Relaxed surfaces of BaS5La5Zn (P4/nmm)

Miller indices refer to the conventional cell with roughly a = 6.0 Å, c = 17.9 Å. A slab's termination, or an adsorbate's site, needn't be the most stable one. Unless it was free, the lattice is the bulk crystal's, which may come from another functional.

A (001) slab with Ba4 beyond the crystal's formula (Ba8La20S20Zn4), relaxed in r2SCAN:
52
Lattice="8.5187 0 0 0 8.5187 0 0 0 34.0296" pbc="T T F"
Ba 0.035 0 7.932
Ba 4.224 0 7.932
Ba 0.035 4.259 7.932
Ba 4.224 4.259 7.932
S 6.389 2.13 8.135
S 6.389 6.389 8.055
S 0.002 4.26 11.009
S 4.257 4.26 11.009
La 6.389 6.389 11.017
S 0.002 8.518 11.009
S 4.257 8.518 11.009
La 2.13 2.13 11.07
La 6.389 2.13 11.11
La 2.13 6.389 11.195
Zn 2.13 2.13 14.005
S 6.389 2.13 14.032
La 4.265 4.261 14.034
La 8.513 4.261 14.034
S 2.13 6.389 14.042
Zn 6.389 6.389 14.019
La 4.265 8.517 14.034
La 8.513 8.517 14.034
La 6.389 2.13 16.936
La 2.13 6.389 16.927
S 0 0.002 17.015
S 4.259 0.002 17.015
S 0 4.257 17.015
S 4.259 4.257 17.015
La 2.13 2.13 17.094
La 6.389 6.389 17.102
S 2.13 2.13 19.997
Zn 6.389 2.13 20.025
La 0.006 4.261 19.995
La 4.254 4.261 19.995
Zn 2.13 6.389 20.01
S 6.389 6.389 19.988
La 0.006 8.517 19.995
La 4.254 8.517 19.995
La 6.389 6.389 22.835
La 2.13 2.13 22.92
La 6.389 2.13 22.96
S 4.261 4.26 23.021
S 8.517 4.26 23.021
La 2.13 6.389 23.012
S 4.261 8.518 23.021
S 8.517 8.518 23.021
S 2.13 2.13 25.894
S 2.13 6.389 25.975
Ba 4.295 0 26.098
Ba 8.484 0 26.098
Ba 4.295 4.259 26.098
Ba 8.484 4.259 26.098

A (001) slab with Ba3La5S3Zn beyond the crystal's formula (Ba6La20S18Zn4), relaxed in r2SCAN:
48
Lattice="6.0237 0 0 0 6.0237 0 0 0 52.0347" pbc="T T F"
Ba 0 0 7.94
Ba 3.012 3.012 7.94
S 0 0 10.978
La 0 3.012 11.005
S 3.012 3.012 10.978
La 3.012 0 11.129
La 0 0 13.975
S 3.012 0 13.99
Zn 0 3.012 13.956
La 3.012 3.012 13.975
La 3.012 0 16.882
S 0 0 16.953
S 3.012 3.012 16.953
La 0 3.012 17.052
La 0 0 19.929
La 3.012 3.012 19.929
Zn 3.012 0 19.956
S 0 3.012 19.972
S 0 0 22.912
La 0 3.012 22.873
S 3.012 3.012 22.912
La 3.012 0 22.983
Ba 0 0 26.017
S 0 3.012 25.962
Ba 3.012 3.012 26.017
S 3.012 0 26.073
S 0 0 29.123
La 0 3.012 29.052
S 3.012 3.012 29.123
La 3.012 0 29.162
La 0 0 32.105
S 3.012 0 32.063
Zn 0 3.012 32.079
La 3.012 3.012 32.105
La 3.012 0 34.983
S 0 0 35.081
S 3.012 3.012 35.081
La 0 3.012 35.153
S 0 3.012 38.044
La 0 0 38.06
Zn 3.012 0 38.078
La 3.012 3.012 38.06
La 0 3.012 40.905
La 3.012 0 41.03
S 0 0 41.056
S 3.012 3.012 41.056
Ba 0 0 44.095
Ba 3.012 3.012 44.095

A (001) slab with Ba4S2 beyond the crystal's formula (Ba8La20S22Zn4), relaxed in r2SCAN:
54
Lattice="8.5187 0 0 0 8.5187 0 0 0 34.0296" pbc="T T F"
Ba 0.026 0.026 7.929
Ba 4.233 0.026 7.929
Ba 0.026 4.233 7.929
Ba 4.233 4.233 7.929
S 6.389 2.13 8.129
S 2.13 6.389 8.132
S 6.389 6.389 8.058
S 0.002 0.002 11.01
S 4.257 0.002 11.01
S 0.002 4.258 11.01
S 4.257 4.258 11.01
La 6.389 6.389 11.024
La 2.13 2.13 11.086
La 6.389 2.13 11.123
La 2.13 6.389 11.125
Zn 2.13 2.13 14.014
S 6.389 2.13 14.029
La 4.264 4.263 14.043
La 8.514 4.263 14.043
S 2.13 6.389 14.033
Zn 6.389 6.389 14.021
La 4.264 8.515 14.043
La 8.514 8.515 14.043
La 6.389 2.13 16.922
La 2.13 6.389 16.934
S 0 0 17.015
S 4.259 0 17.015
S 0 4.259 17.015
S 4.259 4.259 17.015
La 2.13 2.13 17.096
La 6.389 6.389 17.107
La 4.264 0.004 19.987
La 8.514 0.004 19.987
S 2.13 2.13 19.996
Zn 6.389 2.13 20.009
La 4.264 4.255 19.987
La 8.514 4.255 19.987
Zn 2.13 6.389 20.016
S 6.389 6.389 20.001
La 2.13 2.13 22.905
La 2.13 6.389 22.944
La 6.389 6.389 22.907
La 6.389 2.13 23.006
S 0.002 4.261 23.02
S 4.257 4.261 23.02
S 0.002 8.517 23.02
S 4.257 8.517 23.02
S 2.13 2.13 25.898
S 6.389 6.389 25.9
S 6.389 2.13 25.972
Ba 0.026 4.286 26.1
Ba 4.233 4.286 26.1
Ba 0.026 8.492 26.1
Ba 4.233 8.492 26.1

A (001) slab with Ba2S2 beyond the crystal's formula (Ba4La10S12Zn2), relaxed in r2SCAN:
28
Lattice="6.0237 0 0 0 6.0237 0 0 0 34.0296" pbc="T T F"
Ba 0 0 7.945
Ba 3.012 3.012 7.945
S 0 3.012 8.019
S 3.012 0 8.149
S 0 0 11.013
La 0 3.012 11.025
S 3.012 3.012 11.013
La 3.012 0 11.132
La 0 0 14.041
S 3.012 0 14.033
Zn 0 3.012 14.017
La 3.012 3.012 14.041
La 3.012 0 16.928
S 0 0 17.015
S 3.012 3.012 17.015
La 0 3.012 17.101
La 0 0 19.989
Zn 3.012 0 20.013
S 0 3.012 19.996
La 3.012 3.012 19.989
La 0 3.012 22.897
S 0 0 23.017
La 3.012 0 23.005
S 3.012 3.012 23.017
S 0 3.012 25.88
S 3.012 0 26.01
Ba 0 0 26.085
Ba 3.012 3.012 26.085

A (001) slab with Ba5La5S3Zn beyond the crystal's formula (Ba12La40S38Zn8), relaxed in r2SCAN:
98
Lattice="6.0237 0 0 0 12.0473 0 0 0 52.0347" pbc="T T F"
Ba 0 0.04 7.914
Ba 3.012 3.019 7.923
Ba 0 5.991 7.916
Ba 3.012 9.034 7.9
S 0 9.039 8.059
S 0 -0.001 10.965
La 3.012 0.015 11.018
S 3.012 3.011 10.976
S 0 6.022 10.966
La 3.012 6.009 11.018
S 3.012 9.036 10.954
La 0 3.01 11.144
La 0 9.034 11.066
Zn 3.012 0.001 13.961
S 0 3.012 14
La 3.012 3.011 13.985
La 0 6.025 13.975
Zn 3.012 6.021 13.962
S 0 9.035 13.98
La 3.012 9.035 13.975
La 0 12.045 13.976
La 0 3.012 16.891
La 0 9.035 16.878
S 3.012 9.036 16.947
S 3.012 3.012 16.958
S 0 6.024 16.952
S 0 12.046 16.952
La 3.012 0 17.053
La 3.012 6.024 17.054
La 0 0 19.928
La 3.012 3.012 19.931
La 0 6.024 19.929
La 3.012 9.035 19.925
S 3.012 0 19.972
Zn 0 3.012 19.957
S 3.012 6.023 19.973
Zn 0 9.036 19.951
S 0 0 22.911
La 3.012 0 22.873
S 3.012 3.012 22.914
S 0 6.024 22.912
La 3.012 6.023 22.874
S 3.012 9.035 22.909
La 0 3.012 22.984
La 0 9.035 22.981
Ba 0 0 26.016
S 3.012 0 25.963
Ba 3.012 3.012 26.018
Ba 0 6.024 26.019
S 3.012 6.024 25.966
Ba 3.012 9.035 26.016
S 0 3.012 26.072
S 0 9.035 26.069
S 0 0 29.121
La 3.012 0 29.051
S 3.012 3.012 29.124
S 0 6.024 29.125
La 3.012 6.024 29.054
S 3.012 9.035 29.123
La 0 3.012 29.162
La 0 9.036 29.161
La 0 0 32.103
Zn 3.012 0 32.078
S 0 3.012 32.063
La 3.012 3.012 32.107
La 0 6.024 32.11
Zn 3.012 6.024 32.084
S 0 9.036 32.062
La 3.012 9.036 32.106
La 0 3.012 34.981
La 0 9.036 34.981
S 0 0 35.077
La 3.012 0 35.144
S 3.012 3.014 35.083
S 0 6.024 35.088
S 3.012 9.035 35.083
La 3.012 6.024 35.156
S 3.012 0 38.035
La 0 0 38.05
Zn 0 3.011 38.074
La 3.012 3.014 38.059
La 0 6.025 38.06
S 3.012 6.024 38.055
Zn 0 9.039 38.073
La 3.012 9.034 38.06
La 3.012 0.002 40.891
La 0 2.997 41.017
La 3.012 6.025 40.969
La 0 9.05 41.016
S 0 0.001 41.059
S 3.012 3.013 41.07
S 0 6.023 41.08
S 3.012 9.038 41.069
S 3.012 6.02 43.976
Ba 3.012 2.971 44.12
Ba 0 6.026 44.135
Ba 3.012 9.069 44.119
Ba 0 12.041 44.112

A (001) slab with Ba3La5S3Zn beyond the crystal's formula (Ba10La40S38Zn8), relaxed in r2SCAN:
96
Lattice="6.0237 0 0 0 12.0473 0 0 0 52.0347" pbc="T T F"
Ba 3.012 3.011 7.901
Ba 0 6.128 7.906
Ba 0 11.942 7.907
S 0 3.011 8.036
S 0 6.048 10.935
S 0 12.021 10.935
La 0 3.011 11.043
S 3.012 3.011 10.957
La 3.012 6.068 11.01
S 3.012 9.034 10.978
La 3.012 12.001 11.01
La 0 9.035 11.201
La 0 0.011 13.976
Zn 3.012 0.002 13.952
S 0 3.011 13.967
La 3.012 3.011 13.965
La 0 6.012 13.975
Zn 3.012 6.021 13.952
S 0 9.035 14.009
La 3.012 9.035 13.989
S 0 0.002 16.95
La 0 3.011 16.869
S 3.012 3.011 16.942
S 0 6.021 16.949
La 0 9.035 16.894
La 3.012 0 17.05
La 3.012 6.023 17.05
S 3.012 9.035 16.961
La 0 0.001 19.926
Zn 0 3.012 19.95
La 3.012 3.011 19.923
La 0 6.022 19.926
La 3.012 9.035 19.931
S 3.012 0.001 19.969
S 3.012 6.022 19.969
Zn 0 9.035 19.962
S 0 0 22.911
La 3.012 0 22.872
S 3.012 3.012 22.908
S 0 6.023 22.91
La 3.012 6.023 22.872
S 3.012 9.035 22.914
La 0 3.011 22.978
La 0 9.036 22.985
Ba 0 0 26.019
S 3.012 0 25.966
Ba 3.012 3.012 26.016
Ba 0 6.023 26.016
S 3.012 6.023 25.964
Ba 3.012 9.036 26.019
S 0 3.012 26.069
S 0 9.036 26.071
S 0 0 29.127
La 3.012 0 29.056
S 3.012 3.012 29.124
S 0 6.024 29.121
La 3.012 6.024 29.05
S 3.012 9.036 29.125
La 0 3.011 29.162
La 0 9.036 29.163
La 0 0 32.112
Zn 3.012 0 32.085
S 0 3.011 32.066
La 3.012 3.011 32.109
La 0 6.024 32.104
Zn 3.012 6.024 32.073
S 0 9.037 32.066
La 3.012 9.037 32.109
La 0 3.012 34.985
La 0 9.036 34.985
S 0 0 35.093
S 3.012 3.01 35.085
S 0 6.024 35.074
La 3.012 6.024 35.14
S 3.012 9.038 35.085
La 3.012 0 35.166
La 0 6.024 38.046
S 3.012 6.024 38.025
La 0 0.001 38.07
S 3.012 0.001 38.068
Zn 0 3.01 38.083
La 3.012 3.001 38.059
Zn 0 9.038 38.083
La 3.012 9.047 38.059
La 3.012 6.025 40.834
La 3.012 0.001 40.992
La 0 3.059 41.025
La 0 8.991 41.025
S 0 0.001 41.078
S 3.012 3.038 41.099
S 0 6.025 41.057
S 3.012 9.011 41.1
S 3.012 0 43.999
Ba 0 0.001 44.134
Ba 3.012 3.117 44.128
Ba 3.012 8.931 44.129
